Relaxed structures from a DFT study of Ru(PhEt)(chd) adsorbed on Ru(0001) precovered with 10.1 H per nm²

They can include metastable forms and reference structures, such as a clean host or a free molecule. Learned potentials proposed many of the starting structures, and made any amorphous part.

A slab (C14H34Ru101), relaxed in rev-vdW-DF2 with the first 50 atoms held:
149
Lattice="13.5531 0 0 -6.7765 11.7373 0 0 0 27.5" pbc="T T F"
Ru 0 1.565 6
Ru 2.711 1.565 6
Ru 5.421 1.565 6
Ru 8.132 1.565 6
Ru 10.842 1.565 6
Ru -1.355 3.912 6
Ru 1.355 3.912 6
Ru 4.066 3.912 6
Ru 6.777 3.912 6
Ru 9.487 3.912 6
Ru -2.711 6.26 6
Ru 0 6.26 6
Ru 2.711 6.26 6
Ru 5.421 6.26 6
Ru 8.132 6.26 6
Ru -4.066 8.607 6
Ru -1.355 8.607 6
Ru 1.355 8.607 6
Ru 4.066 8.607 6
Ru 6.776 8.607 6
Ru -5.421 10.955 6
Ru -2.711 10.955 6
Ru 0 10.955 6
Ru 2.711 10.955 6
Ru 5.421 10.955 6
Ru 1.355 0.782 8.138
Ru 4.066 0.782 8.138
Ru 6.777 0.782 8.138
Ru 9.487 0.782 8.138
Ru 12.198 0.782 8.138
Ru 0 3.13 8.138
Ru 2.711 3.13 8.138
Ru 5.421 3.13 8.138
Ru 8.132 3.13 8.138
Ru 10.843 3.13 8.138
Ru -1.355 5.477 8.138
Ru 1.355 5.477 8.138
Ru 4.066 5.477 8.138
Ru 6.777 5.477 8.138
Ru 9.487 5.477 8.138
Ru -2.711 7.825 8.138
Ru 0 7.825 8.138
Ru 2.711 7.825 8.138
Ru 5.421 7.825 8.138
Ru 8.132 7.825 8.138
Ru -4.066 10.172 8.138
Ru -1.355 10.172 8.138
Ru 1.355 10.172 8.138
Ru 4.066 10.172 8.138
Ru 6.777 10.172 8.138
Ru 0.002 1.561 10.26
Ru 2.709 1.567 10.265
Ru 5.425 1.562 10.266
Ru 8.134 1.562 10.264
Ru 10.852 1.565 10.263
Ru -1.351 3.91 10.263
Ru 1.355 3.912 10.266
Ru 4.065 3.914 10.269
Ru 6.78 3.914 10.278
Ru 9.491 3.911 10.269
Ru -2.706 6.257 10.251
Ru 0.002 6.258 10.261
Ru 2.711 6.261 10.258
Ru 5.422 6.264 10.266
Ru 8.132 6.257 10.255
Ru -4.066 8.61 10.259
Ru -1.354 8.603 10.269
Ru 1.359 8.6 10.262
Ru 4.08 8.6 10.273
Ru 6.769 8.611 10.264
Ru 5.432 10.945 10.272
Ru -5.423 10.952 10.259
Ru -2.71 10.95 10.273
Ru 0.005 10.953 10.263
Ru 2.714 10.952 10.259
Ru 1.373 0.782 12.329
Ru 12.192 0.774 12.33
Ru 6.778 5.46 12.343
Ru 2.718 7.824 12.332
Ru 8.135 7.823 12.324
Ru -4.053 10.207 12.327
Ru 4.034 10.19 12.311
Ru 4.05 0.774 12.362
Ru 6.778 0.783 12.39
Ru 9.505 0.761 12.352
Ru -0.001 3.105 12.394
Ru 2.717 3.105 12.392
Ru 5.426 3.123 12.389
Ru 8.132 3.124 12.39
Ru 10.84 3.106 12.39
Ru -1.372 5.489 12.384
Ru 1.376 5.487 12.39
Ru 4.058 5.487 12.354
Ru 9.495 5.492 12.353
Ru -2.721 7.808 12.355
Ru 0.021 7.84 12.393
Ru 5.399 7.829 12.404
Ru -1.368 10.184 12.39
Ru 1.379 10.169 12.354
Ru 6.783 10.204 12.405
H 1.352 2.323 13.438
H 4.055 2.333 13.438
H 6.777 2.346 13.443
H 9.503 2.328 13.429
H 12.195 2.329 13.437
H -2.72 4.71 13.42
H 0.001 4.692 13.402
H 2.71 4.711 13.427
H 5.402 4.718 13.413
H 8.155 4.728 13.417
H -1.371 7.047 13.423
H 1.372 7.057 13.437
H -2.724 9.371 13.411
H 0.021 9.39 13.422
H -1.376 11.725 13.434
H 1.401 11.709 13.425
H 3.487 10.214 14.425
C 7.926 8.05 14.536
C 7.865 9.512 14.517
C 6.657 7.337 14.589
C 5.387 8.044 14.712
H -4.759 10.07 14.688
C 6.6 10.232 14.675
H 6.671 6.259 14.769
H 8.859 7.539 14.792
H 4.516 7.462 15.022
C 5.409 9.471 15.044
H 6.659 11.28 14.973
H 11.445 0.517 15.264
C 4.111 10.149 15.367
H 3.516 9.473 16.004
C 4.2 11.545 15.965
H 9.967 0.19 16.175
Ru 6.829 8.688 16.411
H 4.774 11.548 16.903
H 6.07 6.36 17.807
H -4.929 10.404 17.767
C 6.649 7.27 18
H -3.785 8.201 17.976
C 8.055 9.492 17.977
H 8.535 6.245 18.066
C 5.901 8.456 18.309
C 6.668 9.66 18.304
H 4.814 8.475 18.418
H 6.192 10.637 18.411
C 8.021 7.05 18.614
C -4.698 8.348 18.574
H -4.356 8.629 19.588
H 7.905 6.688 19.652

A slab (C14H34Ru101), relaxed in rev-vdW-DF2 with the first 50 atoms held:
149
Lattice="13.5531 0 0 -6.7765 11.7373 0 0 0 27.5" pbc="T T F"
Ru 0 1.565 6
Ru 2.711 1.565 6
Ru 5.421 1.565 6
Ru 8.132 1.565 6
Ru 10.842 1.565 6
Ru -1.355 3.912 6
Ru 1.355 3.912 6
Ru 4.066 3.912 6
Ru 6.777 3.912 6
Ru 9.487 3.912 6
Ru -2.711 6.26 6
Ru 0 6.26 6
Ru 2.711 6.26 6
Ru 5.421 6.26 6
Ru 8.132 6.26 6
Ru -4.066 8.607 6
Ru -1.355 8.607 6
Ru 1.355 8.607 6
Ru 4.066 8.607 6
Ru 6.776 8.607 6
Ru -5.421 10.955 6
Ru -2.711 10.955 6
Ru 0 10.955 6
Ru 2.711 10.955 6
Ru 5.421 10.955 6
Ru 1.355 0.782 8.138
Ru 4.066 0.782 8.138
Ru 6.777 0.782 8.138
Ru 9.487 0.782 8.138
Ru 12.198 0.782 8.138
Ru 0 3.13 8.138
Ru 2.711 3.13 8.138
Ru 5.421 3.13 8.138
Ru 8.132 3.13 8.138
Ru 10.843 3.13 8.138
Ru -1.355 5.477 8.138
Ru 1.355 5.477 8.138
Ru 4.066 5.477 8.138
Ru 6.777 5.477 8.138
Ru 9.487 5.477 8.138
Ru -2.711 7.825 8.138
Ru 0 7.825 8.138
Ru 2.711 7.825 8.138
Ru 5.421 7.825 8.138
Ru 8.132 7.825 8.138
Ru -4.066 10.172 8.138
Ru -1.355 10.172 8.138
Ru 1.355 10.172 8.138
Ru 4.066 10.172 8.138
Ru 6.777 10.172 8.138
Ru -0.001 1.564 10.257
Ru 2.707 1.565 10.27
Ru 5.426 1.561 10.262
Ru 8.135 1.561 10.265
Ru 10.851 1.564 10.262
Ru -1.353 3.913 10.263
Ru 1.356 3.912 10.265
Ru 4.063 3.912 10.269
Ru 6.78 3.914 10.275
Ru 9.49 3.912 10.268
Ru -2.707 6.261 10.255
Ru 0.001 6.256 10.261
Ru 2.71 6.263 10.257
Ru 5.421 6.264 10.264
Ru 8.13 6.26 10.258
Ru -4.065 8.608 10.252
Ru -1.352 8.604 10.266
Ru 1.361 8.6 10.263
Ru 4.08 8.6 10.274
Ru 6.771 8.61 10.265
Ru -5.421 10.949 10.269
Ru 5.433 10.945 10.275
Ru -2.711 10.951 10.273
Ru 0.004 10.953 10.265
Ru 2.713 10.951 10.261
Ru 12.198 0.774 12.33
Ru 6.776 5.457 12.341
Ru 9.496 5.484 12.35
Ru -2.712 7.837 12.331
Ru 2.718 7.827 12.334
Ru 8.145 7.824 12.329
Ru -4.023 10.163 12.329
Ru 4.035 10.187 12.313
Ru 1.342 0.786 12.354
Ru 4.07 0.763 12.387
Ru 6.782 0.778 12.39
Ru 9.503 0.761 12.353
Ru 0.002 3.108 12.392
Ru 2.717 3.125 12.39
Ru 5.421 3.12 12.386
Ru 8.131 3.124 12.39
Ru 10.84 3.104 12.39
Ru -1.378 5.486 12.386
Ru 1.375 5.489 12.39
Ru 4.055 5.484 12.352
Ru 0.001 7.848 12.393
Ru 5.399 7.825 12.409
Ru -1.371 10.16 12.365
Ru 1.382 10.169 12.357
Ru 6.77 10.197 12.391
H 1.339 2.337 13.438
H 4.07 2.341 13.433
H 6.776 2.346 13.438
H 9.503 2.325 13.43
H 12.197 2.335 13.432
H -0.002 4.699 13.401
H 2.711 4.717 13.435
H 5.393 4.707 13.406
H 8.151 4.728 13.417
H 10.83 4.71 13.426
H -1.375 7.065 13.423
H 1.365 7.058 13.429
H 0.004 9.378 13.428
H -4.08 11.732 13.407
H -1.37 11.719 13.431
H 1.4 11.708 13.429
H 3.594 10.323 14.433
C 7.893 7.884 14.55
C 6.575 7.262 14.587
C 7.938 9.34 14.554
C 5.357 8.055 14.706
H -4.646 9.827 14.711
C 6.727 10.148 14.69
H 6.517 6.187 14.768
H 8.784 7.301 14.797
H 4.445 7.535 15.012
C 5.478 9.475 15.04
H 6.86 11.191 14.982
H 11.7 0.562 15.207
C 4.23 10.239 15.365
C 4.418 11.639 15.929
H 3.605 9.616 16.027
H 10.217 0.356 16.144
Ru 6.833 8.598 16.42
H 5.006 11.625 16.858
H 6.036 6.261 17.785
H -4.918 10.276 17.812
C 6.623 7.163 17.994
H -3.803 8.056 18.005
C 8.053 9.368 18.006
H 8.494 6.114 18.076
C 5.884 8.354 18.308
C 6.666 9.549 18.322
H 4.797 8.385 18.407
H 6.2 10.53 18.436
C 7.985 6.923 18.623
C -4.717 8.21 18.599
H -4.378 8.478 19.617
H 7.851 6.557 19.658

A slab (C14H34Ru101), relaxed in rev-vdW-DF2 with the first 50 atoms held:
149
Lattice="13.5531 0 0 -6.7765 11.7373 0 0 0 27.5" pbc="T T F"
Ru 0 1.565 6
Ru 2.711 1.565 6
Ru 5.421 1.565 6
Ru 8.132 1.565 6
Ru 10.842 1.565 6
Ru -1.355 3.912 6
Ru 1.355 3.912 6
Ru 4.066 3.912 6
Ru 6.777 3.912 6
Ru 9.487 3.912 6
Ru -2.711 6.26 6
Ru 0 6.26 6
Ru 2.711 6.26 6
Ru 5.421 6.26 6
Ru 8.132 6.26 6
Ru -4.066 8.607 6
Ru -1.355 8.607 6
Ru 1.355 8.607 6
Ru 4.066 8.607 6
Ru 6.776 8.607 6
Ru -5.421 10.955 6
Ru -2.711 10.955 6
Ru 0 10.955 6
Ru 2.711 10.955 6
Ru 5.421 10.955 6
Ru 1.355 0.782 8.138
Ru 4.066 0.782 8.138
Ru 6.777 0.782 8.138
Ru 9.487 0.782 8.138
Ru 12.198 0.782 8.138
Ru 0 3.13 8.138
Ru 2.711 3.13 8.138
Ru 5.421 3.13 8.138
Ru 8.132 3.13 8.138
Ru 10.843 3.13 8.138
Ru -1.355 5.477 8.138
Ru 1.355 5.477 8.138
Ru 4.066 5.477 8.138
Ru 6.777 5.477 8.138
Ru 9.487 5.477 8.138
Ru -2.711 7.825 8.138
Ru 0 7.825 8.138
Ru 2.711 7.825 8.138
Ru 5.421 7.825 8.138
Ru 8.132 7.825 8.138
Ru -4.066 10.172 8.138
Ru -1.355 10.172 8.138
Ru 1.355 10.172 8.138
Ru 4.066 10.172 8.138
Ru 6.777 10.172 8.138
Ru 2.712 1.57 10.246
Ru 8.132 1.562 10.25
Ru 0.001 1.566 10.269
Ru 5.423 1.56 10.259
Ru 10.843 1.564 10.261
Ru -1.349 3.917 10.267
Ru 1.349 3.909 10.28
Ru 4.066 3.91 10.254
Ru 6.777 3.908 10.273
Ru 9.491 3.91 10.259
Ru -2.703 6.257 10.264
Ru -0.009 6.252 10.271
Ru 2.711 6.259 10.26
Ru 5.421 6.261 10.264
Ru 8.137 6.255 10.279
Ru -4.061 8.607 10.274
Ru -1.35 8.604 10.255
Ru 1.349 8.607 10.265
Ru 4.066 8.606 10.264
Ru 6.774 8.605 10.264
Ru -5.421 10.953 10.26
Ru -2.706 10.954 10.261
Ru 0.002 10.953 10.258
Ru 2.709 10.957 10.268
Ru 5.422 10.959 10.276
Ru 12.2 0.765 12.344
Ru 2.726 3.124 12.336
Ru 10.842 3.128 12.336
Ru 1.386 5.494 12.313
Ru 9.474 5.489 12.34
Ru 0.003 7.817 12.332
Ru 1.389 0.78 12.354
Ru 4.045 0.793 12.359
Ru 6.775 0.803 12.383
Ru 9.48 0.798 12.356
Ru 0.021 3.13 12.392
Ru 5.404 3.136 12.358
Ru 8.143 3.119 12.356
Ru -1.34 5.499 12.413
Ru 4.049 5.457 12.351
Ru 6.773 5.478 12.39
Ru -2.702 7.83 12.353
Ru 2.701 7.808 12.354
Ru 5.421 7.824 12.388
Ru 8.134 7.826 12.389
Ru 1.359 10.145 12.392
Ru -4.064 10.174 12.355
Ru -1.372 10.166 12.388
Ru 4.07 10.166 12.389
Ru 6.798 10.18 12.387
H 0.05 0.015 13.422
H 5.408 0.012 13.415
H 8.13 0.016 13.41
H 10.815 0.023 13.416
H 6.778 2.338 13.426
H 5.368 4.669 13.432
H 8.147 4.658 13.419
H 4.019 7.007 13.418
H 6.772 7.041 13.438
H -4.041 7.063 13.415
H -5.42 9.411 13.437
H -2.69 9.4 13.438
H -0.003 9.377 13.426
H 2.699 9.368 13.43
H 5.422 9.396 13.428
H 2.695 1.576 13.462
H 1.739 5.889 14.409
C -1.234 2.581 14.597
C 11.066 3.32 14.563
C -2.396 4.776 14.574
C 0.054 3.252 14.706
C -1.112 5.463 14.694
H 12.283 1.502 14.761
H 10.124 2.824 14.813
H 10.244 5.349 14.751
H 0.909 2.638 14.991
C 0.073 4.674 15.037
H -1.128 6.514 14.995
H 2.824 3.793 15.208
C 1.35 5.393 15.35
C 2.479 4.553 15.929
H 1.113 6.256 15.995
H 3.345 5.191 16.156
Ru -1.358 3.947 16.427
H 2.17 4.042 16.853
H -2.955 5.863 17.738
H -0.835 1.577 17.89
C -2.482 4.903 17.974
H 10.24 1.758 18.077
C -1.318 2.547 18.055
H 9.213 3.832 18.076
C -0.453 3.655 18.339
C -1.081 4.937 18.29
H -0.499 5.858 18.364
H 0.628 3.558 18.455
C 10.838 2.485 18.648
C 10.166 3.873 18.627
H 10.895 2.09 19.68
H 9.913 4.205 19.651

A slab (C14H34Ru101), relaxed in rev-vdW-DF2 with the first 50 atoms held:
149
Lattice="13.5531 0 0 -6.7765 11.7373 0 0 0 27.5" pbc="T T F"
Ru 0 1.565 6
Ru 2.711 1.565 6
Ru 5.421 1.565 6
Ru 8.132 1.565 6
Ru 10.842 1.565 6
Ru -1.355 3.912 6
Ru 1.355 3.912 6
Ru 4.066 3.912 6
Ru 6.777 3.912 6
Ru 9.487 3.912 6
Ru -2.711 6.26 6
Ru 0 6.26 6
Ru 2.711 6.26 6
Ru 5.421 6.26 6
Ru 8.132 6.26 6
Ru -4.066 8.607 6
Ru -1.355 8.607 6
Ru 1.355 8.607 6
Ru 4.066 8.607 6
Ru 6.776 8.607 6
Ru -5.421 10.955 6
Ru -2.711 10.955 6
Ru 0 10.955 6
Ru 2.711 10.955 6
Ru 5.421 10.955 6
Ru 1.355 0.782 8.138
Ru 4.066 0.782 8.138
Ru 6.777 0.782 8.138
Ru 9.487 0.782 8.138
Ru 12.198 0.782 8.138
Ru 0 3.13 8.138
Ru 2.711 3.13 8.138
Ru 5.421 3.13 8.138
Ru 8.132 3.13 8.138
Ru 10.843 3.13 8.138
Ru -1.355 5.477 8.138
Ru 1.355 5.477 8.138
Ru 4.066 5.477 8.138
Ru 6.777 5.477 8.138
Ru 9.487 5.477 8.138
Ru -2.711 7.825 8.138
Ru 0 7.825 8.138
Ru 2.711 7.825 8.138
Ru 5.421 7.825 8.138
Ru 8.132 7.825 8.138
Ru -4.066 10.172 8.138
Ru -1.355 10.172 8.138
Ru 1.355 10.172 8.138
Ru 4.066 10.172 8.138
Ru 6.777 10.172 8.138
Ru 6.774 8.607 10.248
Ru -0.004 1.565 10.267
Ru 2.715 1.56 10.252
Ru 5.426 1.567 10.26
Ru 8.133 1.561 10.273
Ru 10.84 1.567 10.256
Ru -1.351 3.914 10.272
Ru 1.359 3.906 10.259
Ru 4.057 3.914 10.258
Ru 6.778 3.913 10.266
Ru 9.487 3.911 10.265
Ru -2.71 6.255 10.262
Ru 0.002 6.259 10.262
Ru 2.715 6.255 10.258
Ru 5.422 6.264 10.254
Ru 8.133 6.263 10.268
Ru -4.066 8.607 10.272
Ru -1.352 8.61 10.264
Ru 1.357 8.602 10.272
Ru 4.067 8.612 10.266
Ru -5.425 10.956 10.274
Ru -2.712 10.955 10.267
Ru 0.002 10.953 10.259
Ru 2.717 10.955 10.267
Ru 5.431 10.951 10.257
Ru 4.081 0.797 12.342
Ru 2.726 3.11 12.341
Ru 5.4 3.113 12.335
Ru 5.424 7.82 12.341
Ru 8.117 7.855 12.341
Ru 6.783 10.124 12.347
Ru 1.374 0.809 12.361
Ru 6.735 0.78 12.367
Ru 9.504 0.779 12.362
Ru 12.188 0.769 12.358
Ru 0.027 3.118 12.369
Ru 8.109 3.14 12.391
Ru 10.846 3.109 12.395
Ru -1.356 5.508 12.369
Ru 1.358 5.475 12.391
Ru 4.09 5.467 12.364
Ru 6.763 5.488 12.364
Ru 9.482 5.495 12.39
Ru -2.699 7.821 12.371
Ru -0.028 7.811 12.369
Ru 2.73 7.827 12.358
Ru -4.064 10.175 12.368
Ru -1.357 10.176 12.363
Ru 1.359 10.19 12.394
Ru 4.085 10.174 12.351
H 0 0 13.349
H 2.705 0.032 13.423
H 6.725 2.344 13.431
H 9.501 2.34 13.43
H 12.204 2.332 13.413
H -2.711 4.707 13.414
H 0.023 4.705 13.424
H 2.73 4.681 13.422
H 8.111 4.708 13.435
H 1.361 7.019 13.416
H 9.476 7.053 13.422
H -2.714 9.391 13.424
H -0.005 9.406 13.417
H 2.717 9.369 13.408
H 1.361 11.72 13.427
H 5.426 6.274 13.457
H 0.539 2.162 15.201
H 4.877 8.545 15.31
C 5.27 9.555 15.449
H 7.362 8.914 15.541
H 3.299 10.497 15.458
C 4.376 10.659 15.519
C 6.674 9.759 15.577
C 11.658 0.224 15.804
C 13.06 0.461 15.937
H 10.954 1.053 15.901
H -1.663 3.113 15.894
C 7.153 11.071 15.87
H -5.329 11.222 16.03
C 0.089 1.833 16.162
C -0.885 2.902 16.645
H -0.351 3.845 16.828
H 0.936 1.741 16.863
Ru 5.626 10.588 17.386
H -1.383 2.602 17.58
H 3.911 8.554 18.416
C 4.729 9.181 18.786
H 6.127 7.561 18.935
C 4.391 10.527 19.141
H 3.372 10.92 19.116
C 6.789 10.748 19.214
H -5.89 11.409 19.198
H 7.945 8.942 19.308
C 5.514 11.38 19.374
H 12.166 0.715 19.543
C 5.829 8.441 19.525
C 7.04 9.36 19.775
H 5.43 8.049 20.481
H 7.259 9.435 20.857

A slab (C14H34Ru101), relaxed in rev-vdW-DF2 with the first 50 atoms held:
149
Lattice="13.5531 0 0 -6.7765 11.7373 0 0 0 27.5" pbc="T T F"
Ru 0 1.565 6
Ru 2.711 1.565 6
Ru 5.421 1.565 6
Ru 8.132 1.565 6
Ru 10.842 1.565 6
Ru -1.355 3.912 6
Ru 1.355 3.912 6
Ru 4.066 3.912 6
Ru 6.776 3.912 6
Ru 9.487 3.912 6
Ru -2.711 6.26 6
Ru 0 6.26 6
Ru 2.711 6.26 6
Ru 5.421 6.26 6
Ru 8.132 6.26 6
Ru -4.066 8.607 6
Ru -1.355 8.607 6
Ru 1.355 8.607 6
Ru 4.066 8.607 6
Ru 6.776 8.607 6
Ru -5.421 10.955 6
Ru -2.711 10.955 6
Ru 0 10.955 6
Ru 2.711 10.955 6
Ru 5.421 10.955 6
Ru 1.355 0.782 8.138
Ru 4.066 0.782 8.138
Ru 6.776 0.782 8.138
Ru 9.487 0.782 8.138
Ru 12.198 0.782 8.138
Ru 0 3.13 8.138
Ru 2.711 3.13 8.138
Ru 5.421 3.13 8.138
Ru 8.132 3.13 8.138
Ru 10.842 3.13 8.138
Ru -1.355 5.477 8.138
Ru 1.355 5.477 8.138
Ru 4.066 5.477 8.138
Ru 6.776 5.477 8.138
Ru 9.487 5.477 8.138
Ru -2.711 7.825 8.138
Ru 0 7.825 8.138
Ru 2.711 7.825 8.138
Ru 5.421 7.825 8.138
Ru 8.132 7.825 8.138
Ru -4.066 10.172 8.138
Ru -1.355 10.172 8.138
Ru 1.355 10.172 8.138
Ru 4.066 10.172 8.138
Ru 6.776 10.172 8.138
Ru -0.005 1.57 10.252
Ru 2.708 1.561 10.262
Ru 5.425 1.565 10.26
Ru 8.136 1.567 10.263
Ru 10.846 1.558 10.271
Ru -1.351 3.913 10.262
Ru 1.366 3.91 10.254
Ru 4.065 3.913 10.27
Ru 6.775 3.912 10.267
Ru 9.49 3.911 10.263
Ru -2.71 6.256 10.27
Ru -0.002 6.26 10.261
Ru 2.709 6.26 10.265
Ru 5.425 6.254 10.257
Ru 8.136 6.263 10.259
Ru -4.066 8.607 10.264
Ru -1.355 8.606 10.268
Ru 1.361 8.608 10.271
Ru 4.071 8.602 10.262
Ru 6.77 8.611 10.269
Ru 0 10.95 10.26
Ru -5.421 10.956 10.258
Ru -2.712 10.957 10.275
Ru 2.714 10.954 10.259
Ru 5.431 10.951 10.265
Ru 1.339 0.793 12.337
Ru 0.021 3.133 12.338
Ru 2.711 3.107 12.347
Ru 6.796 5.49 12.343
Ru 5.431 7.798 12.345
Ru 8.11 7.815 12.34
Ru 4.057 0.821 12.362
Ru 6.789 0.776 12.366
Ru 9.46 0.769 12.366
Ru 12.232 0.785 12.358
Ru 5.416 3.131 12.368
Ru 8.131 3.132 12.364
Ru 10.852 3.148 12.395
Ru -1.335 5.467 12.364
Ru 1.349 5.455 12.363
Ru 4.081 5.5 12.368
Ru 9.444 5.476 12.368
Ru -2.73 7.833 12.395
Ru 0.006 7.8 12.393
Ru 2.736 7.81 12.367
Ru -4.085 10.165 12.36
Ru -1.337 10.182 12.393
Ru 1.357 10.201 12.366
Ru 4.063 10.169 12.391
Ru 6.811 10.164 12.362
H 2.692 0.037 13.378
H 5.426 0.014 13.422
H 6.773 2.345 13.42
H -1.315 2.352 13.42
H 9.484 2.361 13.415
H 2.692 4.681 13.407
H 5.423 4.722 13.42
H 10.838 4.678 13.424
H -1.346 7.032 13.427
H 1.362 7.013 13.423
H 9.441 7.045 13.433
H -2.712 9.385 13.418
H 0.007 9.403 13.422
H 2.732 9.404 13.424
H 5.411 9.357 13.394
H 4.08 11.715 13.412
H 2.898 2.553 15.001
H 5.922 10.656 15.281
C 6.974 10.89 15.438
H -0.144 1.299 15.536
H 0.605 3.397 15.495
H 7.622 8.809 15.534
C 0.612 0.516 15.599
C -5.62 9.854 15.599
C 1.965 0.864 15.875
C -4.267 10.177 15.898
C 2.428 2.292 15.978
H -3.541 9.377 16.052
C -3.881 11.535 16.072
H 3.933 0.034 16.323
C 1.353 3.324 16.3
H 1.803 4.322 16.406
H 3.246 2.343 16.716
H 0.83 3.08 17.237
Ru -5.59 11.14 17.428
H -0.592 1.281 18.627
H 4.761 10.989 18.71
H 5.756 8.904 18.808
C -0.156 0.309 18.883
H 8.233 8.712 18.89
C 7.743 9.683 19.026
C 1.194 0.32 19.363
C -4.971 10.767 19.444
C 5.632 11.008 19.383
H 1.764 1.233 19.544
C 6.289 9.617 19.456
H -3.913 10.651 19.691
H 5.248 11.314 20.374
H 6.226 9.206 20.482

A slab (H16Ru100), relaxed in rev-vdW-DF2 with the first 50 atoms held:
116
Lattice="13.5531 0 0 -6.7765 11.7373 0 0 0 27.5" pbc="T T F"
Ru 0 1.565 6
Ru 2.711 1.565 6
Ru 5.421 1.565 6
Ru 8.132 1.565 6
Ru 10.842 1.565 6
Ru -1.355 3.912 6
Ru 1.355 3.912 6
Ru 4.066 3.912 6
Ru 6.777 3.912 6
Ru 9.487 3.912 6
Ru -2.711 6.26 6
Ru 0 6.26 6
Ru 2.711 6.26 6
Ru 5.421 6.26 6
Ru 8.132 6.26 6
Ru -4.066 8.607 6
Ru -1.355 8.607 6
Ru 1.355 8.607 6
Ru 4.066 8.607 6
Ru 6.776 8.607 6
Ru -5.421 10.955 6
Ru -2.711 10.955 6
Ru 0 10.955 6
Ru 2.711 10.955 6
Ru 5.421 10.955 6
Ru 1.355 0.782 8.138
Ru 4.066 0.782 8.138
Ru 6.777 0.782 8.138
Ru 9.487 0.782 8.138
Ru 12.198 0.782 8.138
Ru 0 3.13 8.138
Ru 2.711 3.13 8.138
Ru 5.421 3.13 8.138
Ru 8.132 3.13 8.138
Ru 10.843 3.13 8.138
Ru -1.355 5.477 8.138
Ru 1.355 5.477 8.138
Ru 4.066 5.477 8.138
Ru 6.777 5.477 8.138
Ru 9.487 5.477 8.138
Ru -2.711 7.825 8.138
Ru 0 7.825 8.138
Ru 2.711 7.825 8.138
Ru 5.421 7.825 8.138
Ru 8.132 7.825 8.138
Ru -4.066 10.172 8.138
Ru -1.355 10.172 8.138
Ru 1.355 10.172 8.138
Ru 4.066 10.172 8.138
Ru 6.777 10.172 8.138
Ru 0.003 1.561 10.271
Ru 2.71 1.566 10.263
Ru 5.423 1.565 10.271
Ru 8.135 1.564 10.27
Ru 10.849 1.563 10.262
Ru -1.353 3.909 10.262
Ru 1.355 3.911 10.265
Ru 4.066 3.913 10.267
Ru 6.777 3.912 10.269
Ru 9.487 3.912 10.269
Ru -2.708 6.259 10.256
Ru 0.001 6.261 10.26
Ru 2.71 6.261 10.263
Ru 5.42 6.262 10.258
Ru 8.132 6.262 10.257
Ru -4.068 8.611 10.267
Ru -1.356 8.606 10.269
Ru 1.359 8.603 10.263
Ru 4.073 8.61 10.261
Ru 6.776 8.608 10.269
Ru 5.423 10.947 10.262
Ru -5.426 10.952 10.251
Ru -2.71 10.953 10.264
Ru 0.003 10.953 10.269
Ru 2.715 10.952 10.257
Ru 1.361 0.744 12.342
Ru 12.203 0.742 12.346
Ru 2.749 7.841 12.345
Ru 5.42 7.834 12.326
Ru 8.127 7.828 12.326
Ru -4.096 10.179 12.34
Ru 4.072 10.169 12.323
Ru 6.777 10.172 12.323
Ru 4.049 0.77 12.362
Ru 6.779 0.784 12.394
Ru 9.511 0.752 12.363
Ru -0.001 3.107 12.394
Ru 2.715 3.104 12.391
Ru 5.427 3.13 12.391
Ru 8.132 3.128 12.392
Ru 10.841 3.107 12.392
Ru -1.372 5.489 12.386
Ru 1.376 5.487 12.389
Ru 4.08 5.507 12.362
Ru 6.777 5.518 12.362
Ru 9.471 5.51 12.363
Ru -2.752 7.821 12.368
Ru 0.019 7.838 12.393
Ru -1.372 10.182 12.392
Ru 1.39 10.167 12.363
H 1.349 2.321 13.422
H 4.045 2.34 13.434
H 9.508 2.335 13.426
H 12.197 2.322 13.425
H 6.778 2.352 13.442
H -2.715 4.713 13.41
H -0.002 4.698 13.403
H 2.712 4.713 13.413
H 5.426 4.754 13.42
H 8.13 4.752 13.42
H -1.372 7.041 13.412
H 1.377 7.056 13.422
H -2.763 9.383 13.417
H 0.015 9.381 13.418
H -1.376 11.723 13.434
H 1.402 11.708 13.428
